Relaxed crystal structures

Rb2AgRhBr6 (P-3m1), relaxed in r2SCAN+rVV10:
{"group": "P-3m1", "cell": {"a": 7.28, "c": 6.669}, "sites": [["Rb", "2d", "1/3", "2/3", 0.2808], ["Ag", "1a", 0, 0, 0], ["Rh", "1b", 0, 0, 0.5], ["Br", "6i", 0.1642, 0.8358, 0.714]]}

Rb2AgAuBr6 (I4/mmm), relaxed in r2SCAN+rVV10:
{"group": "I4/mmm", "cell": {"a": 7.509, "c": 11.313}, "sites": [["Rb", "4d", 0, 0.5, 0.25], ["Au", "2a", 0, 0, 0], ["Ag", "2b", 0, 0, 0.5], ["Br", "8h", 0.2342, 0.2342, 0], ["Br", "4e", 0, 0, 0.2765]]}

Rb2CuAuBr6 (I4/mmm), relaxed in r2SCAN+rVV10:
{"group": "I4/mmm", "cell": {"a": 7.42, "c": 10.959}, "sites": [["Rb", "4d", 0, 0.5, 0.25], ["Au", "2a", 0, 0, 0], ["Cu", "2b", 0, 0, 0.5], ["Br", "8h", 0.2381, 0.2381, 0], ["Br", "4e", 0, 0, 0.2885]]}

Rb2AgCuBr6 (I4/mmm), relaxed in r2SCAN+rVV10:
{"group": "I4/mmm", "cell": {"a": 7.381, "c": 10.465}, "sites": [["Rb", "4d", 0, 0.5, 0.25], ["Ag", "2a", 0, 0, 0], ["Cu", "2b", 0, 0, 0.5], ["Br", "8h", 0.2517, 0.2517, 0], ["Br", "4e", 0, 0, 0.2686]]}

Rb2CuInBr6 (Fm-3m), relaxed in r2SCAN+rVV10:
{"group": "Fm-3m", "cell": {"a": 10.61}, "sites": [["Rb", "8c", 0.25, 0.25, 0.25], ["In", "4a", 0, 0, 0], ["Cu", "4b", 0.5, 0.5, 0.5], ["Br", "24e", 0.254, 0, 0]]}

Rb2CuInBr6 (I4/m), relaxed in r2SCAN+rVV10:
{"group": "I4/m", "cell": {"a": 7.314, "c": 11.099}, "sites": [["Rb", "4d", 0, 0.5, 0.25], ["In", "2a", 0, 0, 0], ["Cu", "2b", 0, 0, 0.5], ["Br", "8h", 0.2104, 0.3057, 0], ["Br", "4e", 0, 0, 0.243]]}

Rb2CuGaBr6 (I4/m), relaxed in r2SCAN+rVV10:
{"group": "I4/m", "cell": {"a": 7.228, "c": 10.701}, "sites": [["Rb", "4d", 0, 0.5, 0.25], ["Ga", "2a", 0, 0, 0], ["Cu", "2b", 0, 0, 0.5], ["Br", "8h", 0.22, 0.2838, 0], ["Br", "4e", 0, 0, 0.2378]]}

Rb2AgAuBr6 (C2/m), relaxed in r2SCAN+rVV10:
{"group": "C2/m", "cell": {"a": 13.01, "b": 7.557, "c": 7.584, "beta": 125.02}, "sites": [["Rb", "4i", 0.2493, 0, 0.7482], ["Au", "2a", 0, 0, 0], ["Ag", "2d", 0, 0.5, 0.5], ["Br", "4i", 0.236, 0, 0.2149], ["Br", "8j", 0.0095, 0.2545, 0.2641]]}

Rb2NaAgBr6 (I4/m), relaxed in r2SCAN+rVV10:
{"group": "I4/m", "cell": {"a": 7.29, "c": 11.992}, "sites": [["Rb", "4d", 0, 0.5, 0.25], ["Ag", "2a", 0, 0, 0], ["Na", "2b", 0, 0, 0.5], ["Br", "8h", 0.1609, 0.2994, 0], ["Br", "4e", 0, 0, 0.2646]]}

Rb2AuRhBr6 (Fm-3m), relaxed in r2SCAN+rVV10:
{"group": "Fm-3m", "cell": {"a": 10.487}, "sites": [["Rb", "8c", 0.25, 0.25, 0.25], ["Rh", "4a", 0, 0, 0], ["Au", "4b", 0.5, 0.5, 0.5], ["Br", "24e", 0.2402, 0, 0]]}

K2CuAuBr6 (I4/m), no spin, relaxed in r2SCAN+rVV10:
{"group": "I4/m", "cell": {"a": 7.245, "c": 11.101}, "sites": [["K", "4d", 0, 0.5, 0.25], ["Au", "2a", 0, 0, 0], ["Cu", "2b", 0, 0, 0.5], ["Br", "8h", 0.1911, 0.2869, 0], ["Br", "4e", 0, 0, 0.2878]]}
